Relaxed structures: amorphous Ti85Pb8Nb7 oxide

A learned potential made each cell by melting and quenching, and DFT then relaxed it at 0 K.

A cell of the glass, with its volume free (Nb2O66Pb3Ti29), relaxed in r2SCAN+rVV10:
100
Lattice="10.5961 0 0 0 10.5961 0 0 0 10.5961" pbc="T T T"
O 7.776 4.768 0.04
O 10.347 7.813 0.063
O 6.747 1.887 0.336
O 1.384 3.043 0.261
O 7.732 7.966 0.327
O 2.618 10.442 0.467
O 9.51 2.844 0.665
Nb 0.865 9.651 0.734
Pb 3.671 2.018 0.768
O 2.263 6.592 0.848
Ti 7.518 3.397 1.237
O 8.633 10.403 1.178
Ti 4.029 7.274 1.291
Ti 6.888 0.487 1.569
O 0.557 0.672 1.704
O 5.743 3.883 1.689
O 8.885 6.458 1.819
O 5.707 6.74 1.816
Ti 0.421 2.469 1.879
O 5.107 0.364 2.109
Ti 7.303 7.46 2.169
O 3.829 8.736 2.181
O 0.945 8.529 2.26
O 0.414 5.079 2.401
Ti 1.36 6.682 2.629
O 8.367 4.044 2.74
O 7.238 1.914 2.781
O 2.065 2.846 2.756
O 7.164 9.157 2.936
O 3.036 6.559 3.297
Ti 9.483 5.486 3.385
Ti 4.12 10.059 3.441
O 10.109 2.27 3.482
Ti 5.601 3.581 3.452
O 2.66 0.408 3.698
O 7.706 6.423 3.874
O 4.453 2.336 4.023
O 5.036 5.19 4.239
O 0.1 6.845 4.154
Ti 8.511 2.59 4.274
Ti 2.61 2.32 4.356
Pb 0.219 10.473 4.401
O 8.374 0.676 4.702
Ti 7.289 9.862 4.677
O 6.87 3.6 4.793
O 5.516 10.389 4.821
O 9.412 4.408 4.917
Ti 3.9 6.888 5.004
O 3.69 8.744 4.971
Ti 6.604 5.724 5.153
O 2.78 3.942 5.35
O 5.733 7.28 5.344
O 1.249 1.744 5.586
O 2.194 6.567 5.861
O 7.943 8.776 5.885
Ti 0.433 7.123 6.083
O 0.571 8.889 6.175
O 8.818 2.609 6.287
O 3.459 0.861 6.405
O 9.221 6.536 6.41
Ti 4.506 10.031 6.47
Pb 5.239 2.688 6.587
Ti 9.251 4.596 6.765
O 4.269 5.844 6.824
O 7.247 5.056 6.89
Nb 2.489 4.809 7.002
O 0.556 4.892 7.013
O 10.393 0.368 7.177
O 5.927 0.412 7.333
Ti 1.727 1.479 7.347
Ti 8.017 7.684 7.428
Ti 9.325 1.704 7.789
O 2.739 3.092 7.821
O 3.936 8.831 7.773
O 6.265 7.749 7.956
O 0.563 7.414 8.056
Ti 0.405 9.317 8.184
O 1.991 10.497 8.284
Ti 4.713 6.951 8.428
O 8.974 8.849 8.405
O 0.405 2.309 8.512
O 8.998 3.7 8.483
O 6.337 2.922 8.662
O 2.687 5.939 8.759
O 8.295 6.294 8.818
O 8.174 0.77 8.867
Ti 7.086 4.697 8.866
Ti 6.284 1.051 9.102
O 5.526 5.554 9.247
O 4.41 0.678 9.443
Ti 3.435 9.694 9.476
Ti 1.344 6.725 9.708
O 1.765 8.645 9.728
O 10.356 10.255 9.843
Ti 10.532 3.532 9.902
O 0.028 5.396 10.026
O 4.276 8.001 10.14
Ti 8.378 9.696 10.136
O 6.577 10.146 10.324
Ti 9.018 6.585 10.53

A cell of the glass, with its volume free (Nb2O66Pb3Ti29), relaxed in r2SCAN+rVV10:
100
Lattice="10.5804 0 0 0 10.5804 0 0 0 10.5804" pbc="T T T"
O 7.88 2.022 0.055
O 10.408 1.955 0.207
Ti 5.731 6.164 0.213
O 2.927 2.412 0.273
O 9.362 4.514 0.38
O 3.996 10.091 0.465
O 4.304 5.245 0.576
O 5.42 7.909 0.602
Ti 5.837 9.677 0.713
O 5.536 1.257 0.774
O 10.201 7.104 0.843
Ti 9.006 0.588 1.016
Ti 3.72 1.256 1.382
O 6.885 5.289 1.401
Nb 8.567 6.305 1.433
O 1.88 0.643 1.481
Ti 1.278 7.204 1.477
O 2.057 8.89 1.501
O 7.483 10.245 1.595
O 1.881 5.603 2.127
Pb 6.681 2.958 2.161
Pb 0.171 3.613 2.195
O 7.838 7.762 2.293
O 10.029 10.31 2.381
O 8.924 2.077 2.643
O 5.458 9.601 2.809
Ti 1.298 10.033 2.824
O 3.745 1.848 3.093
O 9.284 5.488 3.072
O 3.828 7.246 3.283
O 0.777 8.067 3.308
Ti 7.273 9.194 3.336
O 0.878 1.45 3.612
Ti 3.084 5.446 3.578
O 4.572 4.464 3.805
Ti 9.545 0.995 4.012
O 1.974 3.826 4.048
O 2.832 9.971 3.986
O 7.92 0.088 4.189
Nb 4.297 8.737 4.179
Ti 2.438 2.165 4.368
O 6.497 2.294 4.54
O 7.097 5.016 4.526
O 8.722 8.009 4.732
O 6.26 8.406 4.768
Ti 8.786 5.631 4.94
Ti 10.544 8.168 4.889
O 0.152 10.078 4.961
Ti 5.828 3.939 5.107
O 2.67 5.982 5.26
O 0.006 6.388 5.484
O 9.494 4.172 5.613
O 9.154 1.753 5.664
O 3.63 2.806 5.866
Ti 7.181 1.293 6.027
O 3.963 8.365 6.037
O 5.569 0.266 6.106
O 1.338 1.715 6.127
Ti 7.48 8.285 6.323
Ti 3.14 4.594 6.451
O 5.012 5.287 6.495
O 7.949 10.055 6.542
Ti 10.511 2.998 6.609
O 1.017 8.362 6.608
Ti 1.021 10.332 6.639
O 7.946 6.417 6.658
O 6.42 3.094 6.788
O 1.297 4.388 6.856
O 2.91 0.011 6.987
Ti 1.03 6.453 7.032
Ti 4.636 9.919 7.332
O 5.952 8.369 7.378
Ti 3.209 1.923 7.593
Ti 4.501 7.112 7.595
O 10.281 0.078 7.736
O 2.815 6.219 7.744
O 7.561 1.275 8.114
O 3.8 3.723 8.126
Ti 5.941 4.292 8.126
O 8.554 8.329 8.095
O 9.92 3.006 8.257
O 10.394 6.243 8.341
Ti 8.583 10.187 8.419
O 4.633 0.999 8.467
Ti 8.578 6.481 8.507
O 1.797 2.032 8.648
O 7.815 4.604 8.678
O 3.875 8.527 8.67
O 5.479 6.074 8.845
Ti 6.232 1.424 9.523
O 5.825 3.229 9.553
O 1.606 10.072 9.625
O 6.57 10.075 9.636
Ti 8.857 3.347 9.72
Pb 2.513 4.687 9.98
O 9.272 10.196 10.135
O 7.829 6.762 10.159
Ti 2.79 8.887 10.229
Ti 1.405 1.24 10.276
O 2.157 7.154 10.399

A cell of the glass, with its volume free (Nb2O66Pb3Ti29), relaxed in r2SCAN+rVV10:
100
Lattice="10.6309 0 0 0 10.6309 0 0 0 10.6309" pbc="T T T"
O 7.301 7.14 0.049
Ti 6.175 5.546 0.177
Ti 2.246 4.663 0.297
O 4.73 6.635 0.435
O 8.085 0.795 0.532
O 5.098 3.871 0.472
Ti 9.687 10.515 0.576
O 0.449 4.521 0.671
O 0.755 9.18 0.7
O 2.702 0.305 0.814
O 2.656 2.856 0.801
O 7.963 4.843 0.804
O 5.44 1.166 1.014
O 9.87 6.901 1.062
O 3.094 8.213 1.584
Ti 4.451 2.526 1.651
O 2.91 5.426 1.769
Ti 8.167 6.883 1.752
Ti 7.182 1.439 1.988
Ti 2.181 9.695 2.069
O 6.287 5.804 2.223
O 9.676 10.615 2.395
O 8.407 2.776 2.506
O 6.005 2.944 2.644
Ti 4.394 6.325 2.709
Pb 0.288 2.892 2.761
O 7.878 8.318 2.802
Ti 7.34 4.224 3.002
O 8.716 5.66 3.108
O 1.493 0.789 3.152
Pb 0.921 6.439 3.163
O 3.645 2.325 3.438
O 0.906 8.882 3.359
O 6.811 0.387 3.451
O 5.166 7.946 3.477
O 3.392 9.905 3.723
O 4.575 4.947 3.849
O 1.82 4.289 4.053
O 2.955 6.962 4.097
Nb 10.521 10.32 4.113
Ti 6.775 8.335 4.277
Ti 2.843 0.959 4.455
O 9.946 1.579 4.522
Ti 3.292 3.9 4.793
O 7.527 4.041 4.827
O 10.018 4.212 4.802
Ti 3.62 8.402 4.875
Ti 8.931 5.649 5.041
O 7.333 6.852 5
Ti 6.396 0.633 5.201
O 10.228 6.952 5.441
O 9.411 9.621 5.38
Ti 9.063 2.761 5.545
O 1.306 0.007 5.556
O 4.568 0.703 5.565
O 6.907 9.632 5.727
O 2.728 2.253 5.884
O 4.984 7.978 6.002
O 7.698 1.445 6.139
O 3.461 4.963 6.357
O 2.807 8.939 6.593
Pb 6.034 5.895 6.776
O 8.654 5.62 6.924
O 9.944 2.827 7.064
Ti 8.503 10.102 7.08
Ti 3.859 1.464 7.268
O 4.891 2.912 7.338
Ti 1.21 9.966 7.312
Nb 10.052 6.877 7.371
O 0.956 5.775 7.486
O 10.101 0.241 7.728
O 8.639 8.369 7.653
Ti 4.382 8.68 7.783
Ti 2.706 5.511 7.869
O 4.946 10.565 7.9
O 2.18 0.549 8.184
O 6.063 7.917 8.29
O 0.554 8.402 8.281
O 3.659 6.962 8.352
O 7.394 10.451 8.524
Ti 10.368 2.154 8.696
O 1.328 2.852 9.067
O 6.166 4.965 9.071
Ti 5.215 3.35 9.171
O 3.27 4.504 9.313
O 9.709 6.319 9.27
O 4.029 1.709 9.396
O 6.538 2.193 9.393
Ti 7.315 8.624 9.425
O 3.572 9.126 9.483
Ti 5.82 0.49 9.564
O 9.28 3.319 9.578
Ti 2.229 1.451 10.11
O 9.139 9.026 10.217
O 0.252 0.993 10.319
O 1.716 6.699 10.262
Ti 0.098 7.86 10.275
Ti 9.498 4.867 10.425
Ti 3.334 7.65 10.42
O 6.158 9.56 10.456

A cell of the glass, with its volume free (Nb4O68Pb2Ti28), relaxed in r2SCAN+rVV10:
102
Lattice="10.6408 0 0 0 10.6408 0 0 0 10.6408" pbc="T T T"
O 0.716 0.532 0.101
O 5.645 2.503 0.361
Nb 4.164 3.683 0.45
O 7.445 4.309 0.499
O 9.851 7.685 0.597
O 3.225 1.848 0.703
Ti 6.467 5.889 0.728
O 9.939 5.059 0.785
O 6.81 8.618 0.948
Ti 1.249 4.781 1.02
Nb 0.146 9.484 0.989
Pb 4.472 9.143 1.183
O 7.667 1.371 1.324
O 0.681 3.108 1.484
Ti 1.623 1.599 1.567
O 1.643 8.429 1.605
O 5.49 4.378 1.932
O 3.021 4.536 1.927
O 5.244 6.892 1.856
O 9.248 10.013 1.898
Ti 6.647 2.635 2.1
Ti 9.621 6.363 2.108
O 7.739 6.472 2.061
O 1.082 10.617 2.407
O 0.87 5.926 2.466
O 5.481 1.638 3.12
Ti 4.418 5.597 3.082
O 8.027 3.232 3.196
Ti 6.584 7.745 3.195
O 10.201 7.952 3.245
Ti 1.543 7.611 3.275
O 2.169 1.87 3.353
O 3.146 6.822 3.423
O 5.556 9.286 3.361
Ti 8.946 9.9 3.72
O 9.35 5.572 3.96
O 7.508 0.224 4.075
Ti 1.499 0.289 4.241
Ti 5.683 0.317 4.343
O 5.833 6.507 4.263
O 8.058 8.213 4.329
O 10.262 0.152 4.527
Pb 1.953 3.863 4.464
O 1.845 9.073 4.528
Ti 8.826 3.859 4.63
O 4.367 4.541 4.599
O 10.461 3.055 4.866
O 3.666 0.329 4.985
O 0.919 6.78 5.142
Ti 9.652 7.175 5.091
O 7.132 4.285 5.475
Ti 5.621 5.17 5.806
O 1.397 1.227 5.873
O 6.141 1.404 5.983
O 5.56 9.433 6.141
O 3.565 7.519 6.289
O 10.26 8.605 6.34
O 8.683 2.629 6.406
O 8.867 6.206 6.415
Nb 1.79 8.05 6.41
O 3.249 2.746 6.524
Ti 3.158 0.819 6.611
Ti 10.439 2.066 6.609
O 8.108 10.211 6.881
Ti 6.893 2.939 7.071
O 6.217 6.603 7.092
O 5.409 3.984 7.151
Ti 6.353 0.031 7.28
Ti 5.095 8.03 7.335
O 2.168 9.778 7.3
O 0.688 3.34 7.561
O 10.474 0.542 7.838
O 3.055 5.256 7.816
Ti 9.49 9.616 7.754
O 4.514 0.498 7.912
Ti 8.047 6.162 8.014
O 1.27 7.203 8.017
Nb 2.562 3.442 8.11
O 6.872 1.626 8.417
O 7.715 4.355 8.365
O 6.249 9.009 8.521
O 2.25 1.504 8.576
O 8.866 7.923 8.603
O 4.023 7.673 8.909
O 9.705 5.628 8.981
Ti 1.563 10.551 9.077
O 4.186 2.928 9.18
Ti 3.12 6.222 9.35
Ti 0.037 7.124 9.509
O 0.351 9.076 9.541
Ti 4.314 1.031 9.74
O 8.457 10.209 9.713
O 7.109 6.65 9.815
O 8.983 2.406 9.862
Ti 7.404 8.617 9.933
Ti 8.818 4.141 9.984
O 3.103 10.197 9.976
O 2.291 4.159 10.121
Ti 7.577 1.125 10.192
O 5.763 0.135 10.338
O 4.623 5.431 10.314
O 1.536 6.458 10.436

A cell of the glass, with its volume free (Nb2O66Pb3Ti29), relaxed in r2SCAN+rVV10:
100
Lattice="10.614 0 0 0 10.614 0 0 0 10.614" pbc="T T T"
Ti 7.351 1.1 0.029
O 3.271 2.191 0.028
O 7.359 5.328 0.16
O 7.961 7.842 0.201
O 7.991 2.784 0.523
O 10.576 2.309 0.632
O 5.721 1.957 0.801
Pb 2.302 4.155 0.828
Ti 6.392 3.906 0.905
O 2.771 6.443 1.021
Ti 6.431 8.429 1.018
O 1.458 0.371 1.324
O 9.892 9.391 1.307
O 6.75 10.331 1.317
Nb 9.424 3.85 1.471
Ti 10.25 0.681 1.615
O 9.622 5.941 1.586
O 4.832 7.531 1.57
Ti 0.02 7.772 1.666
O 3.75 10.577 1.672
O 5.012 4.416 1.936
O 1.641 8.416 2.11
Ti 5.259 0.707 2.167
O 0.26 3.821 2.647
O 7.911 4.437 2.572
O 9.116 1.726 2.72
Ti 3.314 7.133 2.809
O 7.165 7.952 2.834
Ti 2.102 10.106 2.965
O 2.683 4.082 3.193
O 4.959 2.183 3.315
O 9.8 7.706 3.349
O 0.388 0.337 3.424
Ti 8.507 6.15 3.401
Ti 4.459 4.027 3.654
O 3.564 8.707 3.658
O 1.679 6.425 3.785
O 5.75 10.52 3.827
O 4.406 6.121 3.93
Ti 1.1 4.677 4.051
Ti 6.977 9.183 4.153
O 2.983 0.4 4.319
O 8.503 10.179 4.395
Ti 9.534 0.992 4.473
O 9.942 5.52 4.48
O 1.347 8.957 4.736
O 7.43 6.182 4.783
Ti 4.583 1.243 5.03
O 5.73 4.442 4.972
Ti 0.283 7.537 4.952
O 3.78 2.908 5.385
Ti 5.651 6.464 5.404
O 6.33 8.268 5.542
Ti 3.181 9.264 5.537
O 8.769 2.337 5.582
O 1.035 3.725 5.599
O 9.454 8.072 6.035
O 5.997 2.001 6.111
O 3.901 7.583 6.107
O 4.479 10.399 6.175
O 10.367 0.196 6.255
O 0.989 6.541 6.446
Ti 5.267 3.764 6.635
Pb 9.602 4.77 6.69
O 3.3 4.945 6.666
O 2.107 1.431 6.81
O 7.69 0.136 6.864
Ti 2.326 3.211 6.897
Ti 7.697 1.963 7.04
Ti 9.115 9.516 7.037
O 5.722 5.742 7.096
Ti 2.688 6.573 7.112
O 2.223 9.278 7.147
Ti 1.145 0.06 7.505
O 6.912 3.687 7.642
O 4.079 2.954 7.965
Pb 5.776 9.514 7.968
O 9.26 2.293 8.27
O 1.203 3.596 8.359
O 10.441 9.531 8.445
O 8.272 6.033 8.549
O 8.116 8.961 8.593
Ti 6.485 5.358 8.895
O 2.822 6.717 8.908
O 6.561 1.242 9.041
O 4.051 0.424 9.128
O 1.181 0.96 9.276
Ti 0.009 2.604 9.335
Ti 4.689 2.104 9.481
O 5.352 6.571 9.512
O 5.566 3.925 9.872
Ti 9.352 9.138 9.914
O 9.945 4.435 10.233
Ti 8.973 6.188 10.212
O 2.69 9.083 10.231
O 10.372 7.499 10.295
O 5.315 8.912 10.267
Ti 2.646 0.332 10.396
Nb 3.79 7.549 10.352
O 9.035 0.381 10.456

A cell of the glass, with its volume free (Nb2O66Pb3Ti29), relaxed in r2SCAN+rVV10:
100
Lattice="10.3946 0 0 0 10.3946 0 0 0 10.3946" pbc="T T T"
O 2.114 1.524 0.003
O 6.59 8.22 0
O 8.402 2.843 0.221
O 3.332 3.747 0.223
O 9.167 8.086 0.195
O 3.729 8.855 0.512
O 9.941 0.534 0.663
O 0.682 3.383 0.786
Ti 4.938 7.55 0.827
O 4.944 1.202 0.9
O 9.114 5.626 0.866
Ti 0.233 9.187 1.069
O 1.492 7.692 1.162
O 5.761 3.667 1.381
O 6.384 6.218 1.444
Ti 7.982 7.268 1.502
Ti 1.184 1.617 1.703
Ti 9.417 3.739 1.805
O 1.608 10.189 1.93
Pb 7.242 0.496 2.13
Ti 4.405 2.554 2.143
Pb 2.071 5.187 2.07
O 4.005 7.311 2.424
Ti 2.963 8.815 2.476
O 2.578 2.384 2.551
O 7.008 8.528 2.585
O 9.722 8.705 2.577
Ti 6.251 4.829 2.679
O 10.007 2.109 2.754
O 7.937 3.974 2.821
O 4.275 4.413 3.138
O 10.345 4.605 3.193
O 8.182 6.461 3.226
O 4.095 9.956 3.292
O 5.273 1.759 3.534
O 5.614 6.407 4.113
O 1.914 8.555 4.063
O 8.114 0.698 4.16
Ti 10.306 8.422 4.341
O 0.552 0.182 4.445
Nb 6.967 7.636 4.366
Ti 9.134 5.127 4.499
O 10.37 6.679 4.531
Ti 9.648 1.524 4.646
O 6.283 4.21 4.591
Ti 4.776 0.369 4.8
Ti 4.406 4.907 4.935
O 6.066 9.24 4.979
O 8.575 8.693 5.135
O 2.53 4.403 5.177
O 8.582 3.091 5.346
O 3.055 1.272 5.391
Ti 1.955 9.983 5.505
O 7.802 6.271 5.655
O 3.797 6.527 5.779
O 0.709 2.418 5.903
Ti 6.666 3.041 5.876
O 3.757 9.408 5.907
O 6.209 1.19 5.981
Ti 7.685 10.235 5.957
O 4.57 3.345 6.058
O 9.906 4.874 6.183
O 0.672 8.676 6.223
O 9.194 0.682 6.355
Nb 2.626 2.932 6.404
Pb 1.421 6.172 6.491
Ti 4.299 7.873 6.82
Ti 9.921 3.247 7.146
O 6.955 4.243 7.202
O 5.91 7.162 7.316
O 1.728 0.082 7.414
Ti 7.32 6.104 7.456
O 7.087 9.459 7.561
O 1.327 4 7.677
Ti 0.473 9.186 8.02
O 8.285 2.367 8.06
O 3.747 4.722 8.135
O 2.921 2.223 8.228
O 3.146 7.83 8.179
O 8.481 7.211 8.391
O 4.44 0.078 8.743
O 9.164 4.734 8.672
O 0.621 7.421 8.661
O 9.393 9.955 8.695
O 0.209 2.216 8.811
Ti 2.687 0.461 9.012
Ti 7.756 8.89 9.11
O 5.751 2.857 9.182
Ti 7.487 3.726 9.17
O 6.533 5.316 9.307
Ti 9.168 1.372 9.536
Ti 1.819 3.388 9.529
Ti 4.655 4.613 9.538
Ti 9.84 6.153 9.63
Ti 5.634 1.089 9.655
O 1.502 9.414 9.661
Ti 2.277 7.405 9.822
O 7.324 0.385 9.86
O 1.299 5.564 9.928
O 3.925 6.344 10.272
